Relaxed structures from a DFT study of O at the Σ7 (321)[-111] symmetric tilt grain boundary in bcc W

They can include metastable forms and reference structures, such as a clean host or a free molecule. Learned potentials proposed many of the starting structures, and made any amorphous part.

A periodic cell (OW150), relaxed in r2SCAN with the first 20 atoms held:
151
Lattice="7.3185 6.8458 0 -6.4037 6.8458 0 0 0 25.9923" pbc="T T T"
W 0.449 1.199 0.609
W -3.21 8.045 0.609
W -0.466 8.045 0.609
W 2.279 8.045 0.609
W 5.023 8.045 0.609
W -3.27 3.723 1.105
W -0.526 3.723 1.105
W 2.218 3.723 1.105
W -1.441 10.569 1.105
W 1.303 10.569 1.105
W -4.956 8.118 24.26
W -2.211 8.118 24.26
W 0.534 8.118 24.26
W 3.278 8.118 24.26
W 6.022 8.118 24.26
W -4.142 5.716 25.335
W -1.397 5.716 25.335
W 1.347 5.716 25.335
W 4.092 5.716 25.335
W 0.432 12.562 25.335
W -4.151 6.087 2.15
W 1.339 6.088 2.149
W 4.083 6.088 2.15
W 0.424 12.933 2.149
W -1.407 6.088 2.15
W -1.396 1.734 3.013
W 1.348 1.733 3.013
W -2.31 8.58 3.013
W 0.435 8.58 3.014
W 3.179 8.58 3.014
W -2.323 4.147 3.772
W 0.422 4.145 3.771
W 3.167 4.146 3.772
W -0.492 10.992 3.772
W 2.252 10.992 3.774
W -5.983 6.593 4.667
W -3.239 6.594 4.668
W -0.494 6.594 4.666
W 2.252 6.594 4.665
W 4.995 6.592 4.667
W -0.491 2.202 5.509
W 2.256 2.202 5.509
W -1.403 9.049 5.511
W 1.34 9.05 5.512
W 4.084 9.049 5.51
W -4.147 4.634 6.329
W -1.402 4.635 6.327
W 1.344 4.636 6.323
W 4.089 4.636 6.327
W 0.428 11.481 6.33
W -5.055 7.093 7.192
W -2.31 7.094 7.189
W 0.437 7.095 7.186
W 3.18 7.096 7.19
W 5.924 7.091 7.19
W -2.305 2.686 8.065
W 0.446 2.687 8.05
W -3.216 9.532 8.056
W -0.473 9.534 8.066
W 2.269 9.534 8.068
W -3.226 5.115 8.842
W -0.483 5.117 8.833
W 2.265 5.116 8.831
W 5.007 5.112 8.847
W 1.349 11.96 8.847
W -0.456 0.746 9.731
W -4.12 7.587 9.736
W -1.372 7.591 9.717
W 1.364 7.594 9.73
W 4.109 7.585 9.727
W -1.382 3.146 10.629
W 1.409 3.153 10.609
W -2.262 9.992 10.687
W 0.478 9.988 10.697
W 3.227 9.983 10.686
W 0.405 5.611 11.245
W -5.087 5.551 11.258
W -2.337 5.566 11.26
W 3.138 5.586 11.253
W 5.882 5.573 11.262
W 0.482 1.102 12.325
W -3.106 7.946 12.315
W -0.419 7.992 12.338
W 2.33 7.993 12.334
W 5.085 7.998 12.334
O 0.972 3.094 12.679
W -4.121 5.653 13.615
W -1.365 5.657 13.617
W 1.394 5.743 13.633
W 4.117 5.653 13.611
W 0.45 12.492 13.614
W -1.328 9.969 14.115
W 1.415 9.973 14.118
W 4.156 9.971 14.122
W 2.377 3.114 14.188
W -0.471 3.152 14.182
W 0.462 0.756 15.169
W -3.182 7.61 15.156
W -0.441 7.61 15.169
W 2.306 7.612 15.16
W 5.043 7.604 15.166
W -2.277 5.115 16.03
W 0.471 5.114 16.03
W 3.22 5.109 16.029
W -0.447 11.958 16.029
W 2.301 11.96 16.021
W -1.358 2.698 16.799
W 1.397 2.699 16.793
W -2.251 9.542 16.805
W 0.484 9.547 16.785
W 3.225 9.552 16.795
W -4.088 7.099 17.681
W -1.343 7.094 17.684
W 1.403 7.097 17.685
W 4.144 7.099 17.684
W 6.889 7.095 17.685
W -3.176 4.642 18.529
W -0.429 4.642 18.53
W 2.316 4.642 18.529
W -1.342 11.487 18.53
W 1.4 11.489 18.528
W 0.487 2.211 19.346
W -3.171 9.055 19.348
W -0.425 9.056 19.346
W 2.315 9.056 19.345
W 5.062 9.056 19.348
W -5.005 6.597 20.204
W -2.26 6.598 20.205
W 0.484 6.597 20.206
W 3.228 6.598 20.206
W 5.973 6.598 20.205
W -1.35 4.156 21.084
W 1.395 4.157 21.085
W 4.14 4.157 21.083
W 0.48 11.003 21.084
W 3.224 11.003 21.084
W -0.421 1.731 21.857
W -4.08 8.577 21.856
W -1.336 8.577 21.856
W 1.41 8.577 21.857
W 4.152 8.578 21.857
W -3.189 6.096 22.738
W -0.444 6.096 22.738
W 2.3 6.095 22.738
W 5.044 6.095 22.739
W 1.385 12.942 22.738
W -2.298 3.703 23.712
W 0.447 3.702 23.711
W 3.191 3.701 23.712
W -0.468 10.548 23.711
W 2.276 10.548 23.711

A slab (OW150), relaxed in r2SCAN with the first 20 atoms held:
151
Lattice="7.3185 6.8458 0 -6.4037 6.8458 0 0 0 37.47" pbc="T T F"
W -4.955 8.103 17.14
W -2.21 8.103 17.14
W 0.534 8.103 17.14
W 3.279 8.103 17.14
W 6.023 8.103 17.14
W -4.148 5.714 18.23
W -1.404 5.714 18.23
W 1.34 5.714 18.23
W 4.085 5.714 18.23
W 0.426 12.56 18.23
W 0.452 1.221 19.475
W -3.207 8.066 19.475
W -0.463 8.066 19.475
W 2.282 8.066 19.475
W 5.026 8.066 19.475
W -3.259 3.733 19.985
W -0.514 3.733 19.985
W 2.23 3.733 19.985
W -1.43 10.579 19.985
W 1.315 10.579 19.985
W -4.159 5.556 6.5
W -1.414 5.556 6.5
W 1.33 5.556 6.501
W 4.074 5.556 6.501
W 0.415 12.402 6.501
W -0.473 3.158 7.253
W 2.271 3.158 7.253
W -1.388 10.004 7.253
W 1.356 10.004 7.253
W 4.101 10.004 7.253
W 0.518 0.73 7.963
W -3.141 7.576 7.963
W -0.397 7.576 7.963
W 2.348 7.576 7.963
W 5.092 7.576 7.963
W -2.242 5.127 8.859
W 0.502 5.127 8.859
W 3.247 5.127 8.859
W -0.413 11.973 8.859
W 2.332 11.973 8.859
W -1.314 2.677 9.691
W 1.43 2.677 9.691
W -2.229 9.523 9.691
W 0.515 9.523 9.691
W 3.26 9.523 9.691
W -4.058 7.081 10.535
W -1.314 7.081 10.535
W 1.431 7.081 10.535
W 4.175 7.081 10.535
W 6.919 7.081 10.535
W -3.169 4.63 11.416
W -0.424 4.63 11.416
W 2.32 4.63 11.416
W -1.339 11.476 11.416
W 1.405 11.476 11.416
W 0.495 2.188 12.237
W -3.164 9.034 12.237
W -0.419 9.034 12.237
W 2.325 9.034 12.237
W 5.07 9.034 12.237
W -4.998 6.587 13.084
W -2.254 6.587 13.084
W 0.49 6.587 13.084
W 3.235 6.587 13.084
W 5.979 6.587 13.084
W -1.338 4.146 13.96
W 1.407 4.146 13.96
W 4.151 4.146 13.96
W 0.492 10.992 13.96
W 3.236 10.992 13.96
W -0.415 1.722 14.735
W -4.074 8.568 14.735
W -1.33 8.568 14.735
W 1.415 8.568 14.735
W 4.159 8.568 14.735
W -3.181 6.084 15.614
W -0.436 6.084 15.614
W 2.308 6.084 15.613
W 5.053 6.084 15.614
W 1.393 12.93 15.614
W -2.299 3.697 16.599
W 0.445 3.697 16.599
W 3.189 3.697 16.599
W -0.469 10.543 16.599
W 2.275 10.542 16.599
W -4.14 6.103 21.024
W -1.393 6.104 21.023
W 1.349 6.103 21.024
W 4.095 6.103 21.024
W 0.435 12.949 21.023
W -1.388 1.749 21.888
W 1.356 1.749 21.887
W -2.303 8.595 21.888
W 0.442 8.594 21.889
W 3.186 8.595 21.888
W -2.314 4.164 22.654
W 0.431 4.164 22.656
W 3.176 4.164 22.655
W -0.483 11.009 22.656
W 2.26 11.009 22.653
W -5.977 6.61 23.547
W -3.232 6.608 23.546
W -0.488 6.609 23.548
W 2.257 6.61 23.549
W 5.002 6.61 23.546
W -0.488 2.22 24.382
W 2.257 2.22 24.382
W -1.402 9.064 24.382
W 1.342 9.063 24.383
W 4.087 9.065 24.382
W -4.143 4.647 25.211
W 4.089 4.649 25.211
W -1.399 4.653 25.216
W 1.343 4.651 25.21
W 0.432 11.492 25.208
W -5.06 7.097 26.055
W -2.319 7.1 26.059
W 0.427 7.1 26.065
W 3.173 7.099 26.062
W 5.919 7.1 26.057
W -2.291 2.712 26.933
W 0.45 2.712 26.93
W -3.212 9.555 26.924
W -0.46 9.55 26.934
W 2.286 9.552 26.936
W -3.206 5.142 27.774
W -0.454 5.142 27.781
W 2.276 5.148 27.768
W 5.034 5.141 27.761
W 1.368 11.985 27.77
W -0.468 0.754 28.605
W -4.147 7.597 28.599
W -1.413 7.581 28.605
W 1.354 7.587 28.617
W 4.112 7.6 28.607
W -1.362 3.209 29.502
W 1.368 3.223 29.512
W 0.457 10.021 29.515
W 3.206 10.032 29.522
W -2.284 10.051 29.486
W -5.119 5.618 30.21
W -2.383 5.64 30.196
W 3.191 5.61 30.181
W 5.894 5.613 30.202
W 0.394 5.634 30.279
W 0.345 1.177 30.971
W -3.35 8.047 30.962
W 2.233 7.95 30.987
W 4.946 8.024 30.962
W -0.702 8.068 30.987
O 0.712 7.018 31.939

A slab (OW150), relaxed in r2SCAN with the first 20 atoms held:
151
Lattice="7.3185 6.8458 0 -6.4037 6.8458 0 0 0 37.47" pbc="T T F"
W -4.955 8.103 17.14
W -2.21 8.103 17.14
W 0.534 8.103 17.14
W 3.279 8.103 17.14
W 6.023 8.103 17.14
W -4.148 5.714 18.23
W -1.404 5.714 18.23
W 1.34 5.714 18.23
W 4.085 5.714 18.23
W 0.426 12.56 18.23
W 0.452 1.221 19.475
W -3.207 8.066 19.475
W -0.463 8.066 19.475
W 2.282 8.066 19.475
W 5.026 8.066 19.475
W -3.259 3.733 19.985
W -0.514 3.733 19.985
W 2.23 3.733 19.985
W -1.43 10.579 19.985
W 1.315 10.579 19.985
W -4.159 5.557 6.501
W -1.415 5.557 6.501
W 1.33 5.557 6.501
W 4.074 5.557 6.501
W 0.415 12.402 6.501
W -0.473 3.158 7.253
W 2.271 3.158 7.253
W -1.388 10.004 7.253
W 1.356 10.004 7.253
W 4.101 10.004 7.253
W 0.518 0.73 7.963
W -3.141 7.576 7.963
W -0.397 7.576 7.963
W 2.348 7.576 7.963
W 5.092 7.576 7.963
W -2.242 5.127 8.859
W 0.502 5.127 8.859
W 3.247 5.127 8.859
W -0.413 11.973 8.859
W 2.332 11.973 8.859
W -1.314 2.678 9.691
W 1.43 2.678 9.691
W -2.229 9.523 9.691
W 0.515 9.523 9.691
W 3.26 9.523 9.691
W -4.058 7.082 10.535
W -1.314 7.082 10.535
W 1.43 7.082 10.535
W 4.175 7.082 10.535
W 6.919 7.082 10.535
W -3.169 4.63 11.416
W -0.424 4.63 11.416
W 2.32 4.63 11.416
W -1.339 11.476 11.416
W 1.405 11.476 11.416
W 0.495 2.189 12.237
W -3.164 9.035 12.237
W -0.419 9.034 12.237
W 2.325 9.035 12.237
W 5.069 9.034 12.237
W -4.998 6.587 13.084
W -2.254 6.587 13.084
W 0.491 6.587 13.084
W 3.235 6.587 13.084
W 5.979 6.587 13.084
W -1.338 4.146 13.96
W 1.406 4.146 13.96
W 4.151 4.146 13.96
W 0.492 10.992 13.96
W 3.236 10.992 13.96
W -0.415 1.722 14.735
W -4.074 8.568 14.735
W -1.33 8.568 14.735
W 1.415 8.568 14.735
W 4.159 8.568 14.735
W -3.18 6.084 15.613
W -0.436 6.084 15.614
W 2.308 6.084 15.614
W 5.053 6.084 15.614
W 1.394 12.93 15.614
W -2.299 3.697 16.599
W 0.445 3.697 16.599
W 3.19 3.697 16.599
W -0.469 10.543 16.598
W 2.275 10.543 16.599
W -4.14 6.103 21.024
W -1.395 6.103 21.024
W 1.349 6.103 21.025
W 4.093 6.104 21.026
W 0.435 12.948 21.023
W -1.39 1.748 21.887
W 1.355 1.748 21.888
W -2.305 8.594 21.888
W 0.44 8.594 21.888
W 3.184 8.594 21.888
W -2.315 4.163 22.656
W 0.43 4.162 22.655
W 3.173 4.161 22.655
W -0.486 11.008 22.654
W 2.26 11.008 22.654
W -5.98 6.609 23.548
W -3.234 6.608 23.547
W -0.49 6.609 23.547
W 2.254 6.608 23.546
W 4.998 6.607 23.543
W -0.491 2.216 24.382
W 2.253 2.217 24.384
W -1.406 9.062 24.382
W 1.338 9.062 24.382
W 4.084 9.061 24.383
W -4.151 4.649 25.21
W -1.404 4.647 25.207
W 1.341 4.646 25.21
W 4.086 4.648 25.212
W 0.425 11.493 25.208
W -5.058 7.097 26.063
W -2.319 7.098 26.063
W 0.424 7.097 26.059
W 3.17 7.096 26.06
W 5.918 7.098 26.068
W -2.303 2.712 26.927
W 0.444 2.705 26.931
W -3.21 9.544 26.934
W -0.468 9.555 26.933
W 2.276 9.555 26.93
W -3.206 5.146 27.769
W -0.469 5.138 27.767
W 2.28 5.141 27.769
W 5.019 5.137 27.769
W 1.365 11.989 27.771
W -0.508 0.744 28.581
W -4.156 7.594 28.625
W -1.397 7.593 28.614
W 1.348 7.59 28.613
W 4.088 7.596 28.607
W -1.376 3.171 29.499
W 1.354 3.177 29.472
W -2.3 10.026 29.519
W 0.453 10.046 29.501
W 3.191 10.033 29.498
W -5.109 5.634 30.173
W -2.361 5.628 30.21
W 0.38 5.612 30.197
W 3.11 5.62 30.206
W 5.862 5.653 30.198
W -0.546 8.015 30.969
W 2.183 8.011 30.97
W 4.941 8.024 30.973
W 0.361 1.187 31.071
W -3.268 8.026 31.068
O -4.661 8.251 32.395
